Relaxed surfaces of Mg3K6As4S14 (I213)

Miller indices refer to the conventional cell with roughly a = 14.4 Å. A slab's termination, or an adsorbate's site, needn't be the most stable one. Unless it was free, the lattice is the bulk crystal's, which may come from another functional.

A (100) slab (16 As, 24 K, 12 Mg and 56 S atoms), relaxed in r2SCAN with the first 47 atoms held:
108
Lattice="14.3392 0 0 0 14.3392 0 0 0 29.7462" pbc="T T F"
S 2.915 1.943 12.23
S 11.424 5.227 12.23
S 9.113 2.66 12.485
S 5.227 4.509 12.485
As 10.134 10.134 12.535
As 4.205 11.375 12.535
K 0 3.585 13.024
Mg 1.79 0 13.155
K 6.961 0 13.155
K 10.885 0 13.155
K 3.454 7.17 13.155
K 7.379 7.17 13.155
Mg 12.549 7.17 13.155
K 0 10.754 13.286
As 4.205 2.965 13.775
As 10.134 4.205 13.775
S 5.227 9.83 13.824
S 9.113 11.679 13.824
S 11.424 9.113 14.079
S 2.915 12.396 14.079
S 11.679 2.915 14.797
S 2.66 4.254 14.797
Mg 7.17 10.754 14.95
S 1.614 8.784 15.125
S 12.725 12.725 15.125
S 0.835 1.03 15.206
S 13.504 6.14 15.206
S 8.704 0.835 15.71
S 5.636 6.334 15.71
S 8.199 8.704 15.904
S 6.14 12.805 15.904
As 0.399 7.568 16.341
As 13.941 13.941 16.341
K 7.17 3.585 16.531
K 3.585 0.209 16.74
Mg 10.754 1.79 16.74
Mg 3.585 5.38 16.74
K 10.754 6.961 16.74
K 3.585 10.624 16.74
K 10.754 10.885 16.74
K 0 3.585 16.949
As 6.771 7.568 17.138
As 7.568 13.941 17.138
S 13.31 8.704 17.575
S 1.03 12.805 17.575
S 12.805 0.835 17.769
S 1.534 6.334 17.769
S 8.081 7.939 7.752
S 6.258 13.569 7.752
S 9.538 0.675 8.381
S 4.802 6.494 8.381
S 1.14 1.626 8.513
S 13.2 5.543 8.513
S 1.521 7.955 8.471
S 12.818 13.553 8.471
K 7.17 10.754 8.691
As 7.599 0.066 9.174
As 6.74 7.104 9.174
Mg 0 3.585 9.503
K 0 10.754 9.485
K 10.384 3.489 9.615
K 3.955 3.681 9.615
As 14.087 0.434 9.719
As 0.252 6.736 9.719
K 10.549 7.482 9.827
Mg 3.725 8.317 9.774
Mg 10.614 13.192 9.774
K 3.79 14.026 9.827
S 6.361 1.584 10.243
S 7.978 5.586 10.243
S 6.062 8.562 10.675
S 8.277 12.946 10.675
S 12.919 1.949 10.783
S 1.421 5.22 10.783
S 13.5 8.096 11.041
S 0.839 13.413 11.041
S 2.75 10.035 11.299
S 11.589 11.474 11.299
Mg 7.17 3.585 11.45
S 6.333 1.069 18.188
S 8.006 6.101 18.188
S 5.59 8.774 18.384
S 8.749 12.735 18.384
S 9.616 2.799 18.634
S 4.723 4.371 18.634
Mg 0 10.754 18.664
As 3.446 2.609 19.33
As 10.893 4.561 19.33
S 9.989 9.193 19.378
S 4.351 12.316 19.378
S 1.957 9.719 19.566
S 12.382 11.789 19.566
S 1.572 3.491 19.911
S 12.768 3.678 19.911
Mg 5.047 0.096 20.043
Mg 9.292 7.073 20.043
K 0.5 0.528 20.244
K 13.839 6.641 20.244
K 3.682 7.188 20.327
K 10.657 14.321 20.327
K 7.17 10.754 20.415
K 7.17 3.585 20.499
As 11.27 10.371 20.999
As 3.07 11.137 20.999
S 4.475 2.005 21.298
S 9.864 5.165 21.298
S 4.505 9.805 21.895
S 9.835 11.704 21.895

A (100) slab (16 As, 24 K, 12 Mg and 56 S atoms), relaxed in r2SCAN with the first 46 atoms held:
108
Lattice="14.3392 0 0 0 14.3392 0 0 0 29.8992" pbc="T T F"
As 4.205 2.965 11.985
As 10.134 4.205 11.985
S 5.227 9.83 12.034
S 9.113 11.679 12.034
S 11.424 9.113 12.289
S 2.915 12.396 12.289
S 11.679 2.915 13.007
S 2.66 4.254 13.007
Mg 7.17 10.754 13.16
S 1.614 8.784 13.335
S 12.725 12.725 13.335
S 0.835 1.03 13.416
S 13.504 6.14 13.416
S 8.704 0.835 13.92
S 5.636 6.334 13.92
S 8.199 8.704 14.114
S 6.14 12.805 14.114
As 0.399 7.568 14.551
As 13.941 13.941 14.551
K 7.17 3.585 14.741
K 3.585 0.209 14.95
Mg 10.754 1.79 14.95
Mg 3.585 5.38 14.95
K 10.754 6.961 14.95
K 3.585 10.624 14.95
K 10.754 10.885 14.95
K 0 3.585 15.159
As 6.771 7.568 15.348
As 7.568 13.941 15.348
S 13.31 8.704 15.785
S 1.03 12.805 15.785
S 12.805 0.835 15.979
S 1.534 6.334 15.979
S 6.334 1.03 16.484
S 8.005 6.14 16.484
S 5.555 8.784 16.564
S 8.784 12.725 16.564
Mg 0 10.754 16.74
S 9.83 2.915 16.893
S 4.509 4.254 16.893
S 10.085 9.113 17.61
S 4.254 12.396 17.61
As 2.965 2.965 17.914
As 11.375 4.205 17.914
S 1.943 9.83 17.865
S 12.396 11.679 17.865
S 6.996 2.224 7.594
K 10.131 2.316 7.904
K 4.487 0.394 8.006
S 7.217 6.172 8.144
S 7.586 0.419 8.545
S 3.23 7.718 8.589
K 8.078 11.712 8.613
As 13.242 13.582 8.626
S 4.539 11.541 9.044
S 7.037 7.976 9.171
As 1.376 8.595 9.197
S 12.779 1.21 9.318
Mg 7.093 3.955 9.321
S 0.866 13.062 9.408
Mg 4.991 9.216 9.465
S 11.493 11.55 9.485
S 0.2 6.926 9.862
S 2.962 1.91 10.417
S 11.363 5.205 10.394
As 10.204 10.194 10.718
S 8.904 2.814 10.751
S 5.24 4.517 10.785
K 14.31 3.566 11.032
As 4.838 11.968 11.23
Mg 1.758 14.328 11.329
K 10.74 0.026 11.385
Mg 12.507 7.139 11.351
K 14.163 10.789 11.4
K 6.716 0.522 11.537
K 7.929 6.648 11.632
K 3.368 6.838 11.573
K 10.538 0.331 18.326
K 0.759 0.521 18.267
K 13.886 6.647 18.362
Mg 5.337 0.031 18.548
K 3.571 7.143 18.514
K 6.994 10.719 18.5
Mg 8.928 7.181 18.57
As 12.008 9.541 18.669
K 7.141 3.604 18.868
S 12.41 2.653 19.114
S 1.735 4.356 19.148
As 3.034 11.314 19.181
S 4.194 1.964 19.505
S 10.132 5.259 19.482
S 7.37 0.244 20.037
S 4.323 9.959 20.415
Mg 12.161 12.293 20.435
S 8.035 8.447 20.491
Mg 14.262 3.215 20.578
S 5.61 5.959 20.581
As 8.545 12.914 20.702
S 14.206 13.532 20.728
S 11.709 9.968 20.856
As 6.073 7.926 21.273
K 0.908 9.797 21.286
S 10.399 13.791 21.31
S 0.416 6.751 21.354
S 0.048 0.998 21.755
K 11.656 6.775 21.894
K 2.961 4.854 21.995
S 14.166 4.945 22.306

A (110) slab (16 As, 24 K, 12 Mg and 56 S atoms), relaxed in r2SCAN with the first 65 atoms held:
108
Lattice="12.4181 0 0 -4.1394 11.7079 0 0 0 36.1343" pbc="T T F"
S 9.277 3.482 12.138
S 7.01 9.035 12.277
S 0.932 10.099 12.746
K 4.064 10.298 12.905
K 4.064 1.357 12.997
K 6.33 4.561 12.997
Mg -3.103 8.783 12.997
K 0.075 4.337 13.09
S 0.932 1.318 13.249
S -2.097 6.693 13.718
S 4.33 6.98 13.857
Mg 9.315 2.194 14.263
S 7.01 1.445 14.405
S 10.456 0.127 15.038
As 0.23 0.326 14.969
S -3.142 9.979 15.176
S 4.33 3.84 15.395
K 0.075 8.728 15.44
S 1.343 5.854 15.532
As 3.449 5.854 15.532
As 9.274 5.854 15.532
S 10.321 3.863 15.713
K 6.33 8.696 15.68
S 3.165 10.114 16.039
S 4.341 0.189 16.22
As 6.567 0.506 16.409
Mg 3.103 2.196 16.798
S 0.774 1.332 16.851
S -2.097 7.006 17.167
S 4.33 6.742 17.345
K 6.33 4.305 17.919
K 10.228 1.293 18.067
K 0.075 4.497 18.067
Mg 3.103 8.779 18.067
K -2.19 10.33 18.215
S 0.774 9.257 18.789
S 3.165 3.285 18.968
S 9.277 4.1 19.283
Mg 9.315 6.585 19.336
As 6.567 9.287 19.725
S 7.01 7.082 19.914
S 4.341 9.282 20.095
S 0.201 2.237 20.422
K 6.088 0.085 20.454
As 2.428 1.914 20.602
S 0.932 6.145 20.602
As 0.23 8.13 20.602
K 4.064 5.907 20.694
S -1.962 8.29 20.739
S 6.316 3.291 20.959
S 9.052 1.119 21.096
As 8.509 3.252 21.166
S 7.304 10.017 21.729
Mg 11.382 0.733 21.871
S 0.998 9.336 22.277
S 2.87 3.181 22.417
S 9.211 4.245 22.885
K -0.075 4.444 23.044
Mg 5.176 2.929 23.137
K 8.203 7.211 23.137
K -1.949 10.415 23.137
K 4.215 10.191 23.229
S 5.071 7.172 23.389
S 6.181 0.839 23.857
S 0.191 1.126 23.996
K 4.429 10.233 8.16
K 2.216 6.247 8.319
K -2.15 10.603 8.274
S 9.626 2.945 8.688
S 7.305 9.617 8.797
S 1.071 9.956 9.133
S 0.721 3.513 9.346
As 2.892 3.383 9.677
S 3.229 1.147 9.942
Mg 5.623 0.691 9.994
S 6.282 3.152 10.135
S 4.5 7.898 10.104
K -1.932 5.677 10.204
As 8.351 2.538 10.315
As 6.821 8.009 10.26
S 8.07 0.365 10.51
K 11.648 0.772 10.546
S -1.874 8.963 10.808
S 0.924 6.934 11.028
As 0.308 9.041 11.013
Mg 3.283 6.523 11.719
S 3.161 4.123 11.813
S -1.312 7.209 24.567
Mg 0.944 8.198 24.561
S 2.044 6.039 25.055
As 4.206 6.187 25.086
K 8.116 2.896 25.28
S 4.951 4.111 25.323
S 8.333 9.658 25.441
As 7.269 11.642 25.503
As 5.364 0.137 25.834
K 1.85 2.878 25.928
S 2.135 9.854 25.953
Mg 6.893 7.928 26.148
S -1.227 4.176 26.272
S 8.274 5.956 26.293
As -1.906 6.334 26.562
S 4.733 7.231 26.952
S -0.144 0.713 27.443
S 6.541 1.376 27.501
Mg 10.502 2.262 27.508
S 8.533 0.861 27.772
K 6.14 4.58 28.163

A (310) slab (24 As, 36 K, 18 Mg and 84 S atoms), relaxed in r2SCAN with the first 84 atoms held:
162
Lattice="14.3392 0 0 -7.1696 22.6722 0 0 0 30.9202" pbc="T T F"
S 8.005 10.199 12.001
Mg 7.17 2.832 12.239
Mg 3.585 8.503 12.237
S 5.636 17.111 12.339
S -0.835 17.651 12.314
As 10.134 5.319 12.414
S -2.915 20.763 12.389
K -3.585 15.937 12.608
S 2.66 6.304 12.69
K 0 4.41 12.765
S 1.614 21.651 13.031
As 6.771 15.366 13.058
As 0.399 16.123 13.31
S -6.14 22.365 13.354
S 9.113 3.607 13.472
As 4.205 4.927 13.591
S 10.085 12.733 13.808
S 5.555 13.829 13.827
S 6.14 1.278 13.882
K 7.17 7.737 13.874
S 4.509 9.99 13.919
Mg -1.79 19.271 13.94
K 3.454 19.271 13.94
K 7.379 19.271 13.94
S 11.679 5.88 13.96
K 0 8.134 14.006
S -1.03 14.593 13.997
S 12.725 2.042 14.052
S 2.915 3.138 14.071
As -2.965 10.944 14.289
S 1.943 12.264 14.408
S 8.199 16.178 14.526
As 0.399 22.42 14.569
As 13.941 0.504 14.821
S 1.614 16.892 14.848
K 7.17 11.46 15.115
S 9.83 9.567 15.189
K -3.585 22.606 15.272
As 2.965 10.552 15.466
S -2.915 17.78 15.491
S 5.636 21.431 15.54
Mg 10.754 7.368 15.642
Mg 0 13.039 15.641
S -0.835 20.891 15.565
S 0.835 5.672 15.879
K 3.585 14.778 16.083
S 8.704 0.713 16.191
Mg 1.79 3.401 16.207
K 6.961 3.401 16.207
K 10.885 3.401 16.207
S 8.704 6.089 16.222
S -1.943 11.679 16.162
K -3.585 14.696 16.331
S 5.227 17.795 16.252
S 0.835 1.13 16.535
S 6.334 8.583 16.849
Mg 7.17 16.435 16.773
Mg 3.585 22.106 16.771
S -1.534 8.043 16.874
S 4.254 11.694 16.923
As -4.205 18.922 16.948
K 3.585 6.868 17.142
S 2.66 19.907 17.225
K 0 18.014 17.299
As -0.399 6.297 17.593
S 8.784 12.582 17.566
As 7.568 7.054 17.845
S 1.03 13.296 17.888
S -5.227 17.21 18.006
As 4.205 18.53 18.125
S 2.915 3.664 18.343
S 12.725 4.76 18.362
S 6.14 14.881 18.417
K 7.17 21.34 18.408
S 11.679 0.921 18.453
S 6.14 5.524 18.532
K 0.209 10.203 18.474
Mg 5.38 10.203 18.474
K 10.624 10.203 18.474
S -2.66 19.484 18.495
K 0 21.737 18.54
S -1.614 15.645 18.587
S 2.915 16.741 18.606
As 4.205 1.875 18.823
S 5.955 4.122 7.604
S -0.932 4.077 7.685
K 11.031 2.102 8.257
S 1.225 7.768 8.442
As 0.487 2.607 8.611
S 4.853 0.829 8.769
As 6.104 2.457 8.817
S 8.157 8.755 8.779
Mg -0.029 5.718 9.231
S -2.418 19.345 9.168
K 3.774 5.966 9.303
K 0.048 17.467 9.323
S 2.763 21.92 9.345
S -1.065 10.405 9.447
S 5.733 11.308 9.522
K 7.914 5.747 9.741
As 4.075 20.243 9.821
S -5.135 21.449 9.774
S 7.938 2.323 9.923
S 13.499 1.417 9.998
As 0.224 8.817 10.048
S 1.539 3.993 10.05
As 6.811 9.632 10.177
K -0.252 21.375 10.472
K 10.723 8.86 10.58
As -3.961 19.758 10.638
S 11.2 4.445 10.735
S 2.516 18.771 10.728
S -0.935 7.23 11.026
S 5.625 7.912 10.984
Mg 7.193 22.055 11.025
S 7.94 14.749 11.306
K 3.131 1.439 11.423
S 1.587 9.742 11.558
Mg 3.386 16.759 11.589
S 5.259 4.21 11.692
K 3.764 12.264 11.739
S 1.563 15.145 11.659
S 5.215 20.812 11.707
K 10.83 1.106 11.842
K -0.263 12.257 11.862
Mg 8.397 12.519 12.053
S 9.217 3.321 18.984
S 1.075 7.106 19.04
As 7.54 13.363 19.104
S 8.79 7.787 19.392
As -0.391 14.108 19.382
S 2.664 0.523 19.72
K -0.086 2.354 19.712
Mg 7.082 3.69 19.801
K 3.505 13.502 19.856
S 4.399 8.573 19.955
Mg -3.992 20.869 19.976
As 10.272 1.574 20.12
S 6.305 11.861 20.108
S -1.505 12.37 20.143
Mg 1.109 17.123 20.238
K 6.967 17.342 20.407
S -0.174 19.021 20.485
S 5.223 2.561 20.727
S -1.981 8.599 20.744
Mg -3.796 12.796 20.718
S 8.7 14.371 20.736
K 3.578 5.607 20.839
K 10.802 5.656 20.784
K -3.084 17.499 20.794
S -5.717 19.723 20.93
S 0.79 14.82 21.075
Mg 0.208 7.889 21.214
S 11.586 2.59 21.487
As 3.156 9.753 21.494
S 9.679 10.802 21.635
K 7.095 8.676 21.851
S 2.14 7.983 22.56
As 11.201 9.327 22.643
S 4.63 10.434 22.945
K 7.194 12.227 23.031
S 9.895 7.69 23.115

A (211) slab (16 As, 24 K, 12 Mg and 56 S atoms), relaxed in r2SCAN with the first 48 atoms held:
108
Lattice="12.4181 0 0 0 20.2787 0 0 0 25.9751" pbc="T T F"
K 6.33 15.061 10.622
Mg 3.103 12.674 10.705
K 0.075 15.301 10.654
Mg 9.315 17.744 10.709
S 7.01 18.464 10.961
As 0.23 19.715 11.032
S 7.304 1.634 11.065
S 10.456 19.922 11.071
S 4.341 10.646 11.208
As 6.567 11.016 11.213
S 0.774 11.952 11.183
S 0.998 8.464 11.262
S 2.042 4.889 11.643
S 8.47 5.207 11.62
S 0.998 1.319 11.88
S 7.304 9.012 11.943
S 9.277 15.566 11.905
S 3.165 14.702 12.04
S 0.932 17.996 12.025
K 10.469 2.683 12.085
K 4.215 7.512 12.117
K 4.064 17.836 12.224
K 4.215 2.535 12.277
K 10.469 7.604 12.341
K 10.228 12.526 12.256
As 0.995 5.07 13.634
S 5.483 5.07 13.634
As 7.588 5.07 13.634
K 1.949 10.287 13.719
K 8.203 20.186 13.687
S 0.201 14.521 13.823
S 6.316 15.703 13.761
S 5.071 0 13.925
As 8.509 15.773 13.959
As 2.428 14.332 14.14
Mg 1.036 1.266 14.365
Mg 7.243 8.87 14.367
S 8.47 3.257 14.522
S 2.042 6.884 14.473
S 2.042 3.435 14.786
S 8.47 6.745 14.76
S 4.913 9.645 14.753
S 11.149 0.688 14.862
K 6.088 12.674 14.927
S 9.052 13.89 14.966
S 9.211 17.492 14.952
K 12.343 17.744 14.991
S 2.87 16.336 15.079
As 3.671 15.417 7.58
S 1.971 5.079 7.718
As 4.147 5.561 7.8
K 3.865 10.373 7.926
S 0.622 10.168 8.01
K 10.145 20.186 7.978
S 8.707 4.615 8.155
S 1.769 16.348 8.229
S 10.537 13.428 8.434
S 5.066 16.944 8.412
S 10.308 16.784 8.634
S 4.182 13.494 8.685
As 9.112 15.003 8.738
Mg 9.344 11.323 8.834
S 11.4 6.615 8.904
Mg 3.062 18.347 8.86
S 0.785 19.748 8.908
S 3.967 7.434 9.034
S 7.024 10.846 8.957
K 2.296 2.375 9.147
As 10.584 4.721 9.233
K 7.242 7.489 9.203
S 4.916 4.036 9.311
Mg 1.621 6.51 9.704
As 6.512 20.254 9.681
Mg 7.194 3.757 9.947
S 4.264 20.266 9.975
As 0.226 10.126 10.066
S 10.445 9.981 10.433
As 10.773 10.439 15.715
S 8.496 10.428 15.835
As 4.424 0.017 15.947
Mg 11.293 14.284 15.89
Mg 5.206 16.38 15.917
S 2.193 20.179 16.098
K 10.508 4.928 16.562
K 4.321 5.346 16.569
Mg 1.046 7.577 16.649
Mg 7.365 2.569 16.701
S 11.177 8.565 16.856
As 4.397 9.709 16.925
S 2.187 9.756 16.913
As 10.705 0.178 16.986
S 5 1.843 17.027
S 8.536 0.295 17.059
S 5.138 18.576 17.114
S 11.289 12.163 17.177
S 0.999 5.445 17.697
S 5.01 11.634 17.689
S 6.044 15.099 17.688
S 11.398 16.072 17.739
K 1.992 2.578 17.901
S 7.577 4.599 17.864
K 8.213 7.711 17.933
K 2.068 12.635 17.881
S 11.487 18.199 17.884
S 5.143 8.038 17.987
K 8.082 12.759 18.021
K 8.218 17.437 17.989
K 2.217 17.538 17.968

A (211) slab (16 As, 24 K, 12 Mg and 56 S atoms), relaxed in r2SCAN with the first 48 atoms held:
108
Lattice="12.4181 0 0 0 20.2787 0 0 0 25.9751" pbc="T T F"
K 6.33 15.061 10.622
Mg 3.103 12.674 10.705
K 0.075 15.301 10.654
Mg 9.315 17.744 10.709
S 7.01 18.464 10.961
As 0.23 19.715 11.032
S 7.304 1.634 11.065
S 10.456 19.922 11.071
S 4.341 10.646 11.208
As 6.567 11.016 11.213
S 0.774 11.952 11.183
S 0.998 8.464 11.262
S 2.042 4.889 11.643
S 8.47 5.207 11.62
S 0.998 1.319 11.88
S 7.304 9.012 11.943
S 9.277 15.566 11.905
S 3.165 14.702 12.04
S 0.932 17.996 12.025
K 10.469 2.683 12.085
K 4.215 7.512 12.117
K 4.064 17.836 12.224
K 4.215 2.535 12.277
K 10.469 7.604 12.341
K 10.228 12.526 12.256
As 0.995 5.07 13.634
S 5.483 5.07 13.634
As 7.588 5.07 13.634
K 1.949 10.287 13.719
K 8.203 20.186 13.687
S 0.201 14.521 13.823
S 6.316 15.703 13.761
S 5.071 0 13.925
As 8.509 15.773 13.959
As 2.428 14.332 14.14
Mg 1.036 1.266 14.365
Mg 7.243 8.87 14.367
S 8.47 3.257 14.522
S 2.042 6.884 14.473
S 2.042 3.435 14.786
S 8.47 6.745 14.76
S 4.913 9.645 14.753
S 11.149 0.688 14.862
K 6.088 12.674 14.927
S 9.052 13.89 14.966
S 9.211 17.492 14.952
K 12.343 17.744 14.991
S 2.87 16.336 15.079
As 3.674 15.428 7.598
S 1.973 5.085 7.715
As 4.15 5.56 7.804
K 3.877 10.37 7.927
S 0.644 10.164 8.01
K 10.167 20.095 7.952
S 8.696 4.629 8.156
S 1.768 16.355 8.226
S 5.069 16.956 8.422
S 10.544 13.437 8.463
S 10.313 16.802 8.637
S 4.183 13.499 8.683
As 9.1 15.019 8.676
Mg 9.343 11.345 8.837
S 11.401 6.614 8.905
Mg 3.06 18.359 8.865
S 0.794 19.75 8.908
S 3.973 7.433 9.036
S 7.025 10.849 8.958
K 2.288 2.381 9.148
As 10.577 4.722 9.228
K 7.254 7.5 9.2
S 4.913 4.034 9.314
Mg 1.619 6.513 9.703
As 6.513 20.255 9.682
Mg 7.193 3.758 9.948
S 4.265 20.271 9.976
As 0.23 10.127 10.062
S 10.448 9.978 10.417
As 10.771 10.436 15.716
S 8.494 10.424 15.839
As 4.424 0.018 15.947
Mg 11.292 14.284 15.889
Mg 5.206 16.386 15.909
S 2.193 20.179 16.098
K 10.504 4.929 16.572
K 4.311 5.347 16.569
Mg 1.044 7.57 16.65
Mg 7.361 2.574 16.699
S 11.178 8.564 16.858
As 4.395 9.708 16.924
S 2.186 9.751 16.912
As 10.708 0.18 16.986
S 4.998 1.843 17.028
S 8.539 0.306 17.067
S 5.138 18.578 17.115
S 11.288 12.161 17.177
S 0.993 5.447 17.714
S 5.008 11.633 17.692
S 6.043 15.1 17.682
S 11.4 16.07 17.74
K 1.986 2.581 17.902
S 7.563 4.6 17.873
K 8.214 7.713 17.933
K 2.059 12.625 17.886
S 11.486 18.198 17.885
S 5.145 8.04 17.988
K 8.088 12.759 18.015
K 8.224 17.443 17.982
K 2.213 17.54 17.967
